Relaxed structures from a DFT study of the reaction AlCl3(g) → AlCl2* + Cl* (dissociative adsorption; AlCl2 goes to the Ga adatom and Cl to the Ga rest atom) at an adatom and the nearest rest atom (bare Ga and bare Ga) on clean GaN(0001)-2×2 with Ga adatoms

They can include metastable forms and reference structures, such as a clean host or a free molecule. Learned potentials proposed many of the starting structures, and made any amorphous part.

A slab (AlB3Cl3F9Ga51H9N48), relaxed in r2SCAN+rVV10 with the first 45 atoms held:
124
Lattice="11.0051 0 0 -5.5026 9.5307 0 0 0 27.5" pbc="T T F"
F 3.091 1.156 6
F 8.459 2.099 6
F -0.544 3.099 6
F -2.412 4.332 6
F 2.956 5.276 6
F 4.958 6.276 6
F 3.091 7.509 6
F -2.546 8.453 6
F -0.544 9.453 6
B 3.668 0 6.457
B -1.834 3.177 6.457
B 3.668 6.354 6.457
H 9.171 0 6.987
H 0.917 1.588 6.987
H 6.42 1.588 6.987
H 3.668 3.177 6.987
H 0.917 4.765 6.987
H 6.42 4.765 6.987
H -1.834 6.354 6.987
H -4.585 7.942 6.987
H 0.917 7.942 6.987
N 3.668 0 7.997
N 9.171 0 7.997
N 0.917 1.588 7.997
N 6.42 1.588 7.997
N -1.834 3.177 7.997
N 3.668 3.177 7.997
N 0.917 4.765 7.997
N 6.42 4.765 7.997
N -1.834 6.354 7.997
N 3.668 6.354 7.997
N -4.585 7.942 7.997
N 0.917 7.942 7.997
Ga 1.834 0 8.635
Ga 7.337 0 8.635
Ga -0.917 1.588 8.635
Ga 4.586 1.588 8.635
Ga 1.834 3.177 8.635
Ga 7.337 3.177 8.635
Ga -0.917 4.765 8.635
Ga 4.585 4.765 8.635
Ga -3.668 6.354 8.635
Ga 1.834 6.354 8.635
Ga -0.917 7.942 8.635
Ga 4.585 7.942 8.635
N 1.823 0.001 10.58
N -0.912 1.579 10.578
N 4.59 1.593 10.577
N 1.83 3.172 10.565
N 7.331 3.176 10.573
N -0.915 4.771 10.576
N 4.593 4.76 10.578
N -3.671 6.357 10.567
N 1.826 6.36 10.58
N -0.909 7.939 10.581
N 4.59 7.951 10.578
N 1.835 9.527 10.577
Ga 3.663 0.001 11.208
Ga 9.176 0 11.238
Ga 0.914 1.587 11.243
Ga 6.422 1.592 11.225
Ga 3.664 3.177 11.219
Ga 9.171 3.172 11.21
Ga 0.92 4.764 11.221
Ga 6.428 4.764 11.23
Ga -1.836 6.356 11.221
Ga 3.67 6.357 11.205
Ga 0.915 7.942 11.248
Ga 6.417 7.944 11.238
N 9.173 3.168 13.148
N 3.672 6.353 13.147
N 3.656 0.004 13.154
N 0.912 1.591 13.191
N 6.425 1.593 13.167
N 3.658 3.178 13.15
N 0.927 4.76 13.152
N 6.442 4.766 13.172
N -1.842 6.36 13.154
N 0.912 7.945 13.218
N 6.415 7.94 13.182
N 3.67 9.528 13.184
Ga 7.348 0.028 13.816
Ga 4.58 1.595 13.79
Ga 10.077 1.596 13.842
Ga 1.835 3.184 13.836
Ga 7.358 3.171 13.827
Ga -0.915 4.765 13.792
Ga 4.591 4.761 13.779
Ga 1.855 6.321 13.809
Ga -3.658 6.362 13.832
Ga -0.962 7.947 13.808
Ga 4.579 7.927 13.839
Ga -3.673 9.528 13.829
N 4.573 1.607 15.695
N -0.91 4.774 15.661
N 4.613 4.756 15.689
N 7.32 0.02 15.81
N 10.061 1.577 15.791
N 1.833 3.184 15.784
N 7.365 3.164 15.783
N 1.847 6.339 15.774
N -3.649 6.357 15.792
N 4.553 7.895 15.77
N -0.969 7.964 15.789
N -3.688 9.519 15.78
Ga 0.889 7.925 16.076
Ga 6.433 4.755 16.285
Ga 0.903 1.601 16.355
Ga 3.669 3.2 16.442
Ga 3.626 0.036 16.495
Ga 6.413 1.634 16.512
Ga -1.809 3.2 16.533
Ga 0.903 4.766 16.541
Ga 6.419 7.899 16.471
Ga 3.637 9.51 16.494
Ga -1.818 6.334 16.554
Ga 3.667 6.295 16.564
Ga 4.638 1.507 18.205
Ga -0.902 4.763 18.192
Ga 5.114 8.814 18.362
Al 3.947 4.753 18.589
Cl 6.261 4.828 18.638
Cl 0.858 1.463 18.654
Cl 3.352 4.6 20.61

A slab (AlB3Cl3F9Ga51H9N48), relaxed in r2SCAN+rVV10 with the first 45 atoms held:
124
Lattice="11.0051 0 0 -5.5026 9.5307 0 0 0 27.5" pbc="T T F"
F 3.091 1.156 6
F 8.459 2.099 6
F -0.544 3.099 6
F -2.412 4.332 6
F 2.956 5.276 6
F 4.958 6.276 6
F 3.091 7.509 6
F -2.546 8.453 6
F -0.544 9.453 6
B 3.668 0 6.457
B -1.834 3.177 6.457
B 3.668 6.354 6.457
H 9.171 0 6.987
H 0.917 1.588 6.987
H 6.42 1.588 6.987
H 3.668 3.177 6.987
H 0.917 4.765 6.987
H 6.42 4.765 6.987
H -1.834 6.354 6.987
H -4.585 7.942 6.987
H 0.917 7.942 6.987
N 3.668 0 7.997
N 9.171 0 7.997
N 0.917 1.588 7.997
N 6.42 1.588 7.997
N -1.834 3.177 7.997
N 3.668 3.177 7.997
N 0.917 4.765 7.997
N 6.42 4.765 7.997
N -1.834 6.354 7.997
N 3.668 6.354 7.997
N -4.585 7.942 7.997
N 0.917 7.942 7.997
Ga 1.834 0 8.635
Ga 7.337 0 8.635
Ga -0.917 1.588 8.635
Ga 4.586 1.588 8.635
Ga 1.834 3.177 8.635
Ga 7.337 3.177 8.635
Ga -0.917 4.765 8.635
Ga 4.585 4.765 8.635
Ga -3.668 6.354 8.635
Ga 1.834 6.354 8.635
Ga -0.917 7.942 8.635
Ga 4.585 7.942 8.635
N 1.825 0.006 10.575
N -0.906 1.583 10.576
N 4.588 1.595 10.578
N 1.832 3.173 10.567
N 7.329 3.179 10.579
N -0.912 4.77 10.576
N 4.592 4.759 10.579
N 1.824 6.357 10.58
N 7.333 6.351 10.57
N -0.908 7.941 10.579
N 4.589 7.949 10.578
N 1.833 9.525 10.571
Ga 3.662 0 11.21
Ga 9.173 0.006 11.225
Ga 6.421 1.587 11.223
Ga -1.832 3.172 11.207
Ga 3.664 3.178 11.228
Ga 0.921 4.762 11.226
Ga 6.418 4.763 11.244
Ga -1.833 6.357 11.215
Ga 3.667 6.353 11.205
Ga -4.583 7.949 11.226
Ga 0.918 1.588 11.252
Ga 0.917 7.942 11.251
N -1.829 3.167 13.145
N -1.839 6.361 13.145
N 3.664 6.35 13.149
N 3.655 -0.001 13.15
N 9.171 0.012 13.159
N 0.922 1.592 13.205
N 6.428 1.579 13.157
N 3.655 3.18 13.162
N 0.928 4.756 13.161
N 6.419 4.762 13.209
N 0.916 7.945 13.22
N -4.579 7.951 13.16
Ga 7.361 0.024 13.833
Ga 4.584 1.586 13.798
Ga 10.082 1.592 13.84
Ga 7.36 3.144 13.807
Ga -0.917 4.766 13.788
Ga 4.551 4.761 13.81
Ga 1.845 6.323 13.814
Ga -3.654 6.381 13.806
Ga -0.958 7.949 13.813
Ga 4.583 7.946 13.788
Ga 1.839 3.187 13.863
Ga -3.662 9.526 13.851
N 4.59 1.589 15.666
N -0.919 4.778 15.654
N 4.574 7.948 15.674
N 7.37 0.008 15.818
N 10.077 1.584 15.791
N 7.354 3.145 15.774
N 1.843 3.194 15.823
N 4.554 4.772 15.788
N 1.837 6.333 15.798
N -3.663 6.377 15.771
N -0.959 7.948 15.783
N -3.666 9.521 15.816
Ga 6.424 4.754 16.08
Ga 0.895 7.945 16.099
Ga 0.915 1.597 16.33
Ga 6.403 1.589 16.548
Ga -1.817 3.204 16.521
Ga -1.833 6.336 16.536
Ga 3.659 6.384 16.479
Ga 6.396 7.951 16.492
Ga 3.714 9.488 16.527
Ga 3.68 0.03 16.552
Ga 3.682 3.15 16.551
Ga 0.878 4.759 16.555
Ga 4.615 1.588 18.2
Ga -0.952 4.77 18.189
Ga 4.88 7.407 18.34
Cl 0.774 1.494 18.739
Al 9.754 0.529 19.027
Cl 8.482 1.777 20.159
Cl 4.704 8.4 20.506

A slab (AlB3Cl3F9Ga51H9N48), relaxed in r2SCAN+rVV10 with the first 45 atoms held:
124
Lattice="11.0051 0 0 -5.5026 9.5307 0 0 0 27.5" pbc="T T F"
F 3.091 1.156 6
F 8.459 2.099 6
F -0.544 3.099 6
F -2.412 4.332 6
F 2.956 5.276 6
F 4.958 6.276 6
F 3.091 7.509 6
F -2.546 8.453 6
F -0.544 9.453 6
B 3.668 0 6.457
B -1.834 3.177 6.457
B 3.668 6.354 6.457
H 9.171 0 6.987
H 0.917 1.588 6.987
H 6.42 1.588 6.987
H 3.668 3.177 6.987
H 0.917 4.765 6.987
H 6.42 4.765 6.987
H -1.834 6.354 6.987
H -4.585 7.942 6.987
H 0.917 7.942 6.987
N 3.668 0 7.997
N 9.171 0 7.997
N 0.917 1.588 7.997
N 6.42 1.588 7.997
N -1.834 3.177 7.997
N 3.668 3.177 7.997
N 0.917 4.765 7.997
N 6.42 4.765 7.997
N -1.834 6.354 7.997
N 3.668 6.354 7.997
N -4.585 7.942 7.997
N 0.917 7.942 7.997
Ga 1.834 0 8.635
Ga 7.337 0 8.635
Ga -0.917 1.588 8.635
Ga 4.586 1.588 8.635
Ga 1.834 3.177 8.635
Ga 7.337 3.177 8.635
Ga -0.917 4.765 8.635
Ga 4.585 4.765 8.635
Ga -3.668 6.354 8.635
Ga 1.834 6.354 8.635
Ga -0.917 7.942 8.635
Ga 4.585 7.942 8.635
N 1.825 0.007 10.576
N -0.908 1.583 10.575
N 4.588 1.594 10.578
N 1.831 3.172 10.567
N 7.33 3.18 10.58
N -0.914 4.77 10.578
N 4.594 4.758 10.579
N 1.822 6.357 10.579
N 7.336 6.351 10.571
N -0.908 7.939 10.579
N 4.588 7.951 10.576
N 1.833 9.526 10.572
Ga 9.174 0.008 11.227
Ga 6.421 1.589 11.222
Ga -1.832 3.172 11.211
Ga 3.664 3.177 11.225
Ga 0.92 4.761 11.226
Ga 6.421 4.764 11.244
Ga -1.831 6.358 11.222
Ga 3.667 6.353 11.198
Ga -4.583 7.948 11.222
Ga -1.839 9.529 11.208
Ga 0.915 1.589 11.251
Ga 0.916 7.941 11.25
N 3.664 6.348 13.136
N -1.845 9.527 13.15
N 9.171 0.013 13.161
N 0.913 1.593 13.204
N 6.426 1.585 13.158
N 3.655 3.177 13.161
N 9.174 3.166 13.153
N 0.926 4.753 13.16
N 6.425 4.767 13.209
N -1.832 6.365 13.156
N 0.917 7.941 13.22
N -4.579 7.95 13.153
Ga 7.359 0.023 13.82
Ga 4.58 1.583 13.789
Ga 7.36 3.151 13.809
Ga -0.917 4.763 13.797
Ga 4.554 4.766 13.799
Ga 1.852 6.317 13.812
Ga -3.651 6.389 13.811
Ga 4.583 7.94 13.787
Ga -0.951 7.952 13.826
Ga -3.666 9.525 13.838
Ga 10.077 1.59 13.857
Ga 1.836 3.184 13.855
N 4.584 1.573 15.677
N -0.921 4.769 15.665
N 4.575 7.934 15.654
N 7.352 0.011 15.803
N 10.068 1.588 15.819
N 7.346 3.147 15.788
N 1.841 3.184 15.819
N 4.561 4.758 15.767
N 1.851 6.314 15.783
N -3.65 6.383 15.777
N -0.942 7.966 15.813
N -3.66 9.524 15.788
Ga 6.426 4.774 16.078
Ga 0.924 7.92 16.098
Ga 0.909 1.581 16.329
Ga 3.68 0.058 16.527
Ga 6.396 1.566 16.479
Ga -1.819 3.202 16.55
Ga 3.673 3.153 16.492
Ga 0.884 4.761 16.55
Ga -1.825 6.34 16.548
Ga 3.684 6.363 16.534
Ga 6.388 7.945 16.518
Ga 3.695 9.501 16.555
Ga -0.931 4.791 18.199
Ga 4.6 7.91 18.188
Ga 4.908 2.128 18.345
Cl 1.071 1.51 18.737
Al 2.915 0.228 19.019
Cl -3.035 8.046 20.169
Cl 4.134 1.456 20.495
